Relaxed structures from a DFT study of N on C's site next to interstitial O in SiC (P63mc); 4H polytype

They can include metastable forms, forms that only their symmetry keeps from distorting, and reference structures, such as a clean host or a free molecule. Many lattices were held, and may come from another functional. Learned potentials proposed many of the starting structures, and made any amorphous part.

A supercell with the defect (47 C, 1 N, 1 O and 48 Si atoms, charge -1), relaxed in HSE06:
97
Lattice="9.2337 5.3311 0 -9.2337 5.3311 0 0 5.3311 10.0772" pbc="T T T"
Si -0.002 0.006 0.006
Si -3.068 5.326 0.018
Si 3.071 5.331 0.007
Si 6.152 5.329 0
Si 1.541 8.002 0
Si 4.612 7.996 0.001
C -1.688 2.581 1.813
N 1.737 2.555 1.753
C -0.001 5.498 1.814
C -6.14 5.319 1.886
C -3.052 5.315 1.898
C 3.043 5.297 1.894
C 6.124 5.309 1.891
C -4.599 7.988 1.887
C -1.551 8.04 1.889
C 1.541 8.034 1.89
C 4.573 7.985 1.89
C 0.011 10.706 1.894
Si -0.05 1.865 2.55
Si -4.593 4.432 2.516
Si -1.422 4.374 2.524
Si 1.436 4.436 2.547
Si 4.596 4.428 2.52
Si -6.106 7.079 2.481
Si -3.057 7.092 2.517
Si 3.046 7.094 2.521
Si 6.093 7.081 2.501
Si -0.008 7.174 2.502
Si -1.543 9.806 2.522
Si 1.54 9.798 2.522
O 0.079 3.504 2.894
C -1.572 4.461 4.444
C -6.166 7.113 4.379
C -3.081 7.11 4.417
C -0.002 7.121 4.409
C 3.079 7.113 4.42
C 6.144 7.104 4.406
C -4.611 9.774 4.416
C -1.542 9.769 4.421
C 1.54 9.767 4.42
C 4.613 9.775 4.413
C 1.599 4.479 4.459
C -0.003 12.367 4.464
Si -3.087 5.336 5.044
Si 0.002 5.333 5.03
Si -7.707 8.004 5.032
Si -4.622 8 5.025
Si -1.541 7.996 5.039
Si 1.537 7.994 5.039
Si 4.617 8.001 5.032
Si 7.694 7.996 5.032
Si -3.077 10.665 5.032
Si 3.074 10.665 5.024
Si 3.103 5.346 5.063
Si -0.002 10.63 5.07
C 0.003 5.334 6.924
C -4.623 7.995 6.916
C -1.539 7.996 6.936
C 1.54 7.995 6.934
C 4.619 7.998 6.924
C -6.14 10.67 6.946
C -3.078 10.664 6.92
C 3.078 10.667 6.915
C 6.145 10.666 6.933
C -1.542 13.326 6.926
C 1.541 13.328 6.924
C 0 10.642 6.958
Si -3.085 8.889 7.55
Si 3.082 8.89 7.548
Si -1.542 6.213 7.552
Si 1.542 6.215 7.555
Si -6.156 8.888 7.555
Si 0.002 8.874 7.591
Si 6.156 8.889 7.554
Si -4.608 11.556 7.567
Si -1.544 11.551 7.557
Si 1.541 11.553 7.554
Si 4.613 11.554 7.56
Si -0.002 14.218 7.552
C -1.543 6.206 9.435
C 1.545 6.21 9.446
C -6.155 8.886 9.447
C -3.09 8.89 9.435
C 3.09 8.889 9.441
C 6.156 8.888 9.446
C -1.548 11.559 9.439
C 1.55 11.561 9.436
C 0.011 8.874 9.506
C -4.609 11.553 9.458
C 4.611 11.551 9.455
C 0.001 14.221 9.451
Si -1.572 7.975 10.069
Si 1.582 7.973 10.058
Si -6.145 10.656 10.073
Si 0.002 10.699 10.069
Si -4.605 13.327 10.074
Si -1.539 13.333 10.076

A supercell with the defect (47 C, 1 N, 1 O and 48 Si atoms, charge -1), relaxed in PBEsol:
97
Lattice="9.2337 5.3311 0 -9.2337 5.3311 0 0 5.3311 10.0772" pbc="T T T"
Si -0.002 0.004 0.005
Si -3.069 5.326 0.017
Si 3.072 5.331 0.007
Si 6.153 5.329 0
Si -1.539 8 -0.001
Si 1.541 8.001 0
Si 4.613 7.996 0.002
C -1.686 2.581 1.811
N 1.733 2.557 1.755
C -0.001 5.497 1.813
C -6.141 5.319 1.887
C -3.052 5.315 1.898
C 3.046 5.298 1.893
C 6.125 5.308 1.891
C -4.599 7.989 1.888
C -1.552 8.04 1.889
C 1.542 8.033 1.891
C 4.572 7.986 1.891
C 0.012 10.703 1.893
Si -0.048 1.857 2.546
Si -4.593 4.432 2.517
Si -1.43 4.379 2.522
Si 1.444 4.439 2.544
Si 4.597 4.428 2.521
Si -6.104 7.078 2.484
Si -3.057 7.092 2.518
Si 3.046 7.094 2.522
Si 6.092 7.08 2.502
Si -0.008 7.176 2.503
Si -1.543 9.806 2.522
Si 1.541 9.796 2.523
O 0.076 3.505 2.91
C -1.575 4.464 4.444
C -6.167 7.114 4.379
C -3.081 7.111 4.417
C -0.002 7.12 4.408
C 3.08 7.113 4.42
C 6.145 7.104 4.405
C -4.611 9.775 4.416
C -1.542 9.768 4.42
C 1.54 9.766 4.42
C 4.613 9.776 4.413
C 1.602 4.481 4.459
C -0.003 12.363 4.464
Si -3.09 5.338 5.047
Si 0.002 5.332 5.027
Si -7.708 8.005 5.03
Si -4.623 8.001 5.025
Si -1.541 7.995 5.04
Si 1.537 7.994 5.039
Si 4.618 8.002 5.032
Si 7.695 7.997 5.029
Si -3.076 10.666 5.032
Si 3.073 10.666 5.024
Si 3.106 5.349 5.066
Si -0.002 10.627 5.073
C 0.003 5.334 6.922
C -4.624 7.995 6.916
C -1.539 7.996 6.936
C 1.54 7.995 6.934
C 4.619 7.999 6.924
C -6.138 10.67 6.948
C -3.078 10.664 6.919
C 3.078 10.667 6.915
C 6.144 10.667 6.934
C -1.542 13.326 6.924
C 1.541 13.328 6.922
C 0 10.641 6.96
Si -3.086 8.89 7.549
Si 3.082 8.891 7.548
Si -1.542 6.212 7.551
Si 1.542 6.215 7.554
Si -6.156 8.888 7.555
Si 0.002 8.873 7.592
Si 6.156 8.889 7.554
Si -4.607 11.557 7.568
Si -1.544 11.552 7.555
Si 1.541 11.554 7.553
Si 4.612 11.555 7.561
Si -0.002 14.218 7.551
C -1.542 6.205 9.434
C 1.544 6.209 9.446
C -6.155 8.886 9.447
C -3.091 8.891 9.434
C 3.09 8.89 9.441
C 6.156 8.888 9.446
C -1.549 11.558 9.438
C 1.551 11.561 9.436
C 0.011 8.873 9.505
C -4.609 11.553 9.459
C 4.612 11.552 9.455
C 0.001 14.219 9.451
Si -1.571 7.974 10.067
Si 1.58 7.973 10.053
Si -6.146 10.656 10.073
Si 0.002 10.697 10.066
Si -4.605 13.327 10.075

A supercell with the defect (47 C, 1 N, 1 O and 48 Si atoms, charge -1), relaxed in RPBE:
97
Lattice="9.2337 5.3311 0 -9.2337 5.3311 0 0 5.3311 10.0772" pbc="T T T"
Si -0.002 0.004 0.004
Si -3.069 5.327 0.017
Si 3.072 5.332 0.006
Si 6.153 5.329 0
Si -1.539 8 -0.001
Si 1.541 8.001 0
Si 4.613 7.996 0.001
C -1.688 2.581 1.81
N 1.736 2.555 1.751
C -0.001 5.499 1.812
C -6.14 5.318 1.887
C -3.052 5.315 1.898
C 3.047 5.299 1.893
C 6.125 5.308 1.891
C -4.598 7.989 1.888
C -1.552 8.04 1.889
C 1.542 8.033 1.891
C 4.572 7.986 1.89
C 0.011 10.702 1.893
Si -0.051 1.854 2.547
Si -4.593 4.432 2.517
Si -1.432 4.379 2.521
Si 1.445 4.443 2.545
Si 4.597 4.428 2.522
Si -6.103 7.077 2.484
Si -3.057 7.092 2.518
Si 3.047 7.095 2.522
Si 6.092 7.079 2.502
Si -0.008 7.176 2.503
Si -1.543 9.805 2.523
Si 1.541 9.796 2.523
O 0.078 3.504 2.91
C -1.577 4.464 4.445
C -6.167 7.114 4.379
C -3.082 7.111 4.417
C -0.002 7.12 4.408
C 3.08 7.114 4.419
C 6.145 7.105 4.405
C -4.61 9.776 4.416
C -1.542 9.767 4.42
C 1.54 9.766 4.42
C 4.612 9.777 4.412
C 1.603 4.483 4.461
C -0.004 12.361 4.466
Si -3.091 5.338 5.047
Si 0.001 5.332 5.029
Si -7.708 8.005 5.03
Si -4.623 8.001 5.025
Si -1.541 7.995 5.04
Si 1.537 7.994 5.039
Si 4.618 8.002 5.032
Si 7.694 7.997 5.031
Si -3.076 10.666 5.032
Si 3.073 10.666 5.024
Si 3.107 5.349 5.066
Si -0.002 10.626 5.074
C 0.002 5.334 6.923
C -4.624 7.995 6.916
C -1.539 7.996 6.936
C 1.54 7.995 6.934
C 4.619 7.999 6.923
C -6.138 10.671 6.949
C -3.078 10.664 6.919
C 3.078 10.667 6.914
C 6.143 10.667 6.934
C -1.542 13.326 6.925
C 1.541 13.328 6.923
C 0 10.64 6.96
Si -3.086 8.89 7.549
Si 3.082 8.891 7.547
Si -1.542 6.212 7.552
Si 1.542 6.215 7.554
Si -6.156 8.888 7.555
Si 0.002 8.873 7.592
Si 6.156 8.889 7.554
Si -4.607 11.557 7.568
Si -1.544 11.552 7.556
Si 1.541 11.554 7.553
Si 4.612 11.555 7.561
Si -0.002 14.218 7.552
C -1.542 6.204 9.434
C 1.544 6.208 9.445
C -6.155 8.886 9.447
C -3.091 8.891 9.433
C 3.09 8.89 9.44
C 6.156 8.888 9.447
C -1.549 11.558 9.438
C 1.551 11.561 9.435
C 0.011 8.873 9.504
C -4.609 11.553 9.459
C 4.612 11.552 9.455
C 0.001 14.219 9.451
Si -1.571 7.974 10.066
Si 1.58 7.973 10.051
Si -6.146 10.656 10.073
Si 0.002 10.698 10.065
Si -4.605 13.328 10.075

A supercell with the defect (47 C, 1 N, 1 O and 48 Si atoms, charge -1), relaxed in r2SCAN:
97
Lattice="9.2337 5.3311 0 -9.2337 5.3311 0 0 5.3311 10.0772" pbc="T T T"
Si -0.002 0.007 0.006
Si -3.067 5.326 0.017
Si 3.07 5.331 0.007
Si 6.151 5.327 0
Si -1.538 8.001 -0.001
Si 1.542 8.003 0.001
Si 4.612 7.995 0
N 1.743 2.554 1.749
C -1.691 2.579 1.812
C 0 5.503 1.814
C -6.139 5.321 1.886
C -3.052 5.317 1.898
C 3.045 5.301 1.893
C 6.124 5.309 1.89
C -4.597 7.989 1.887
C -1.551 8.04 1.889
C 1.542 8.036 1.891
C 4.573 7.987 1.889
C 0.01 10.705 1.893
Si -0.054 1.862 2.549
Si -4.593 4.433 2.516
Si -1.423 4.374 2.524
Si 1.438 4.441 2.546
Si 4.596 4.429 2.521
Si -6.103 7.08 2.481
Si -3.056 7.093 2.518
Si 3.048 7.098 2.521
Si 6.092 7.08 2.501
Si -0.008 7.177 2.503
Si -1.544 9.805 2.522
Si 1.541 9.8 2.522
O 0.079 3.505 2.883
C -1.573 4.461 4.445
C -6.167 7.114 4.378
C -3.081 7.111 4.417
C -0.003 7.12 4.41
C 3.079 7.113 4.42
C 6.143 7.103 4.406
C -4.612 9.775 4.416
C -1.542 9.768 4.421
C 1.539 9.767 4.42
C 4.612 9.775 4.413
C 1.596 4.48 4.459
C -0.005 12.368 4.464
Si -3.089 5.336 5.045
Si 0 5.332 5.033
Si -7.708 8.004 5.032
Si -4.623 8 5.024
Si -1.541 7.995 5.04
Si 1.536 7.994 5.039
Si 4.617 8.001 5.032
Si 7.692 7.995 5.035
Si -3.077 10.664 5.033
Si 3.072 10.665 5.023
Si 3.101 5.347 5.062
Si -0.003 10.631 5.071
C 0.002 5.333 6.926
C -4.623 7.994 6.916
C -1.539 7.995 6.936
C 1.54 7.994 6.934
C 4.619 7.998 6.923
C -6.139 10.669 6.946
C -3.078 10.663 6.92
C 3.078 10.666 6.914
C 6.144 10.666 6.933
C -1.542 13.324 6.928
C 1.541 13.328 6.923
C 0 10.641 6.958
Si 3.083 8.89 7.547
Si -1.543 6.212 7.554
Si 1.543 6.214 7.555
Si -6.156 8.887 7.554
Si -3.085 8.888 7.551
Si 0.003 8.874 7.592
Si 6.156 8.888 7.554
Si -1.544 11.549 7.558
Si -4.607 11.556 7.566
Si 1.542 11.553 7.554
Si 4.611 11.553 7.559
Si -0.002 14.217 7.553
C -1.543 6.205 9.436
C 1.546 6.21 9.446
C -6.155 8.886 9.446
C -3.09 8.89 9.435
C 3.091 8.889 9.44
C 6.157 8.887 9.446
C -1.548 11.558 9.44
C 1.551 11.562 9.436
C 0.013 8.874 9.507
C -4.608 11.553 9.458
C 4.611 11.551 9.454
C 0.001 14.221 9.452
Si -1.571 7.974 10.071
Si 1.584 7.973 10.055
Si -6.144 10.656 10.073
Si 0.003 10.699 10.072
Si -4.603 13.327 10.075
